Relaxed surfaces of Ba3RuMn2O9 (R-3m)

Miller indices refer to the conventional cell with roughly a = 5.7 Å, c = 21.2 Å. A slab's termination, or an adsorbate's site, needn't be the most stable one. Unless it was free, the lattice is the bulk crystal's, which may come from another functional.

A (11-20) slab with OH added as an adsorbate (12 Ba, 1 H, 8 Mn, 37 O and 4 Ru atoms, net moment 1 μB), relaxed in r2SCAN with the first 31 atoms held:
62
Lattice="7.8792 0 0 3.7227 8.9068 0 0 0 27.1615" pbc="T T F"
O 2.395 0.112 6.853
O 9.214 8.738 6.87
O 4.57 6.61 7.026
O 4.527 1.872 8.036
Ba 10.12 6.591 8.047
Ru 7.658 8.885 8.005
Ba 1.565 2.292 8.121
Ba 5.69 4.572 8.148
O 7.068 7.023 8.077
Mn 5.291 7.824 8.056
Mn 6.259 0.983 8.15
O 7.899 0.052 8.26
O 3.175 4.202 9.325
O 2.531 0.227 9.383
O 6.847 2.298 9.392
O 8.235 4.58 9.481
O 8.988 8.625 9.47
O 4.852 6.734 9.649
Ru 1.921 4.456 10.739
O 1.297 2.568 10.798
Mn 7.427 3.409 10.794
O 5.815 4.445 10.833
O 10.341 6.329 10.842
Ba 4.322 1.928 10.886
Ba 7.347 6.999 10.912
Ba 0.09 0.019 10.964
Mn 4.244 5.617 11
O 3.367 4.288 12.066
O 8.317 4.608 12.058
O 6.839 2.256 12.178
O 4.761 6.71 12.483
O 2.521 0.163 12.606
O 9.172 8.756 12.613
Mn 6.331 1.162 13.687
Ba 5.894 4.48 13.689
O 0.026 0.004 13.824
Ba 1.555 2.537 13.754
Ba 10.124 6.408 13.786
Ru 3.996 0.007 13.939
O 4.533 1.888 13.855
O 7.103 7.028 13.861
Mn 5.349 7.859 13.851
O 6.976 2.306 15.003
O 2.427 0.118 15.185
O 4.732 6.696 15.178
O 3.334 4.306 15.313
O 8.384 4.678 15.292
O 8.992 8.684 15.334
O 5.819 4.472 16.362
Mn 4.212 5.47 16.536
Ba 7.844 0.039 16.59
Ba 4.346 2.146 16.64
O 1.316 2.586 16.582
Mn 7.395 3.343 16.577
O 10.325 6.324 16.609
Ba 7.303 6.767 16.592
Ru 9.729 4.465 16.703
O 6.685 2.145 17.622
O 3.445 4.347 17.819
O 8.205 4.554 17.825
O 4.922 6.725 17.841
H 4.71 6.326 18.692

A (11-20) slab (12 Ba, 8 Mn, 36 O and 4 Ru atoms), relaxed in r2SCAN with the first 31 atoms held:
60
Lattice="7.8792 0 0 3.7227 8.9068 0 0 0 27.1615" pbc="T T F"
O 2.395 0.112 6.853
O 9.214 8.738 6.87
O 4.57 6.61 7.026
O 4.527 1.872 8.036
Ba 10.12 6.591 8.047
Ru 7.658 8.885 8.005
Ba 1.565 2.292 8.121
Ba 5.69 4.572 8.148
O 7.068 7.023 8.077
Mn 5.291 7.824 8.056
Mn 6.259 0.983 8.15
O 7.899 0.052 8.26
O 3.175 4.202 9.325
O 2.531 0.227 9.383
O 6.847 2.298 9.392
O 8.235 4.58 9.481
O 8.988 8.625 9.47
O 4.852 6.734 9.649
Ru 1.921 4.456 10.739
O 1.297 2.568 10.798
Mn 7.427 3.409 10.794
O 5.815 4.445 10.833
O 10.341 6.329 10.842
Ba 4.322 1.928 10.886
Ba 7.347 6.999 10.912
Ba 0.09 0.019 10.964
Mn 4.244 5.617 11
O 3.367 4.288 12.066
O 8.317 4.608 12.058
O 6.839 2.256 12.178
O 4.761 6.71 12.483
O 2.517 0.152 12.607
O 9.168 8.738 12.601
Mn 6.324 1.162 13.664
Ba 5.895 4.471 13.699
O 4.536 1.872 13.826
Ba 1.548 2.545 13.753
Ba 10.128 6.379 13.78
O 3.74 8.896 13.832
Ru 4.001 0 13.929
O 7.101 7.021 13.866
Mn 5.351 7.861 13.868
O 6.932 2.281 15.016
O 2.438 0.124 15.183
O 3.195 4.17 15.194
O 8.339 4.68 15.281
O 4.774 6.75 15.271
O 8.974 8.65 15.346
O 5.829 4.506 16.406
Ba 7.771 0.116 16.517
Mn 4.188 5.434 16.514
Ba 7.372 6.743 16.547
Ba 4.327 2.136 16.621
O 1.274 2.568 16.585
Mn 7.376 3.37 16.608
O 10.335 6.323 16.628
Ru 1.865 4.43 16.66
O 6.657 2.156 17.64
O 3.42 4.284 17.795
O 8.204 4.562 17.812

A (11-20) slab (12 Ba, 8 Mn, 36 O and 4 Ru atoms), relaxed in HSE06+D4 with the first 31 atoms held:
60
Lattice="7.8792 0 0 3.7227 8.9068 0 0 0 27.1615" pbc="T T F"
O 2.395 0.112 6.853
O 9.214 8.738 6.87
O 4.57 6.61 7.026
O 4.527 1.872 8.036
Ba 10.12 6.591 8.047
Ru 7.658 8.885 8.005
Ba 1.565 2.292 8.121
Ba 5.69 4.572 8.148
O 7.068 7.023 8.077
Mn 5.291 7.824 8.056
Mn 6.259 0.983 8.15
O 7.899 0.052 8.26
O 3.175 4.202 9.325
O 2.531 0.227 9.383
O 6.847 2.298 9.392
O 8.235 4.58 9.481
O 8.988 8.625 9.47
O 4.852 6.734 9.649
Ru 1.921 4.456 10.739
O 1.297 2.568 10.798
Mn 7.427 3.409 10.794
O 5.815 4.445 10.833
O 10.341 6.329 10.842
Ba 4.322 1.928 10.886
Ba 7.347 6.999 10.912
Ba 0.09 0.019 10.964
Mn 4.244 5.617 11
O 3.367 4.288 12.066
O 8.317 4.608 12.058
O 6.839 2.256 12.178
O 4.761 6.71 12.483
O 2.478 0.122 12.619
O 9.106 8.687 12.637
Mn 6.305 1.095 13.696
Ba 1.507 2.519 13.741
Ba 5.896 4.431 13.672
O 4.459 1.807 13.846
Ba 10.121 6.344 13.772
O 7.08 7.012 13.845
Mn 5.317 7.824 13.84
O 3.72 8.831 13.843
Ru 7.677 8.875 13.941
O 6.906 2.244 15.01
O 2.427 0.1 15.16
O 3.132 4.121 15.157
O 8.31 4.643 15.247
O 4.778 6.72 15.265
O 8.889 8.592 15.353
O 5.795 4.447 16.37
Ba 7.755 0.096 16.494
O 1.235 2.542 16.543
Mn 4.165 5.392 16.468
Ba 7.343 6.684 16.51
Ba 4.308 2.115 16.605
Mn 7.34 3.326 16.57
Ru 9.708 4.384 16.61
O 10.312 6.259 16.567
O 6.636 2.115 17.602
O 3.365 4.235 17.733
O 8.184 4.533 17.753

A (11-20) slab with OH added as an adsorbate (12 Ba, 1 H, 8 Mn, 37 O and 4 Ru atoms, net moment 1 μB), relaxed in HSE06+D4 with the first 31 atoms held:
62
Lattice="7.8792 0 0 3.7227 8.9068 0 0 0 27.1615" pbc="T T F"
O 2.395 0.112 6.853
O 9.214 8.738 6.87
O 4.57 6.61 7.026
O 4.527 1.872 8.036
Ba 10.12 6.591 8.047
Ru 7.658 8.885 8.005
Ba 1.565 2.292 8.121
Ba 5.69 4.572 8.148
O 7.068 7.023 8.077
Mn 5.291 7.824 8.056
Mn 6.259 0.983 8.15
O 7.899 0.052 8.26
O 3.175 4.202 9.325
O 2.531 0.227 9.383
O 6.847 2.298 9.392
O 8.235 4.58 9.481
O 8.988 8.625 9.47
O 4.852 6.734 9.649
Ru 1.921 4.456 10.739
O 1.297 2.568 10.798
Mn 7.427 3.409 10.794
O 5.815 4.445 10.833
O 10.341 6.329 10.842
Ba 4.322 1.928 10.886
Ba 7.347 6.999 10.912
Ba 0.09 0.019 10.964
Mn 4.244 5.617 11
O 3.367 4.288 12.066
O 8.317 4.608 12.058
O 6.839 2.256 12.178
O 4.761 6.71 12.483
O 2.49 0.135 12.621
O 9.118 8.709 12.658
Mn 6.323 1.101 13.723
Ba 1.522 2.51 13.743
Ba 5.891 4.445 13.668
Ba 10.13 6.38 13.783
O 7.091 7.019 13.839
Mn 5.321 7.821 13.822
O 3.734 8.842 13.844
O 4.458 1.821 13.889
Ru 7.684 8.878 13.961
O 6.967 2.279 14.995
O 2.425 0.086 15.166
O 4.745 6.654 15.158
O 3.325 4.28 15.287
O 8.391 4.654 15.258
O 8.899 8.609 15.364
O 5.806 4.422 16.331
O 1.305 2.575 16.533
Mn 7.386 3.306 16.537
Mn 4.204 5.432 16.497
Ba 7.847 0.002 16.573
Ba 4.353 2.131 16.635
O 10.336 6.274 16.563
Ba 7.274 6.709 16.566
Ru 9.72 4.435 16.658
O 6.698 2.109 17.582
O 3.421 4.308 17.766
O 8.219 4.536 17.77
O 4.903 6.681 17.804
H 4.683 6.286 18.651
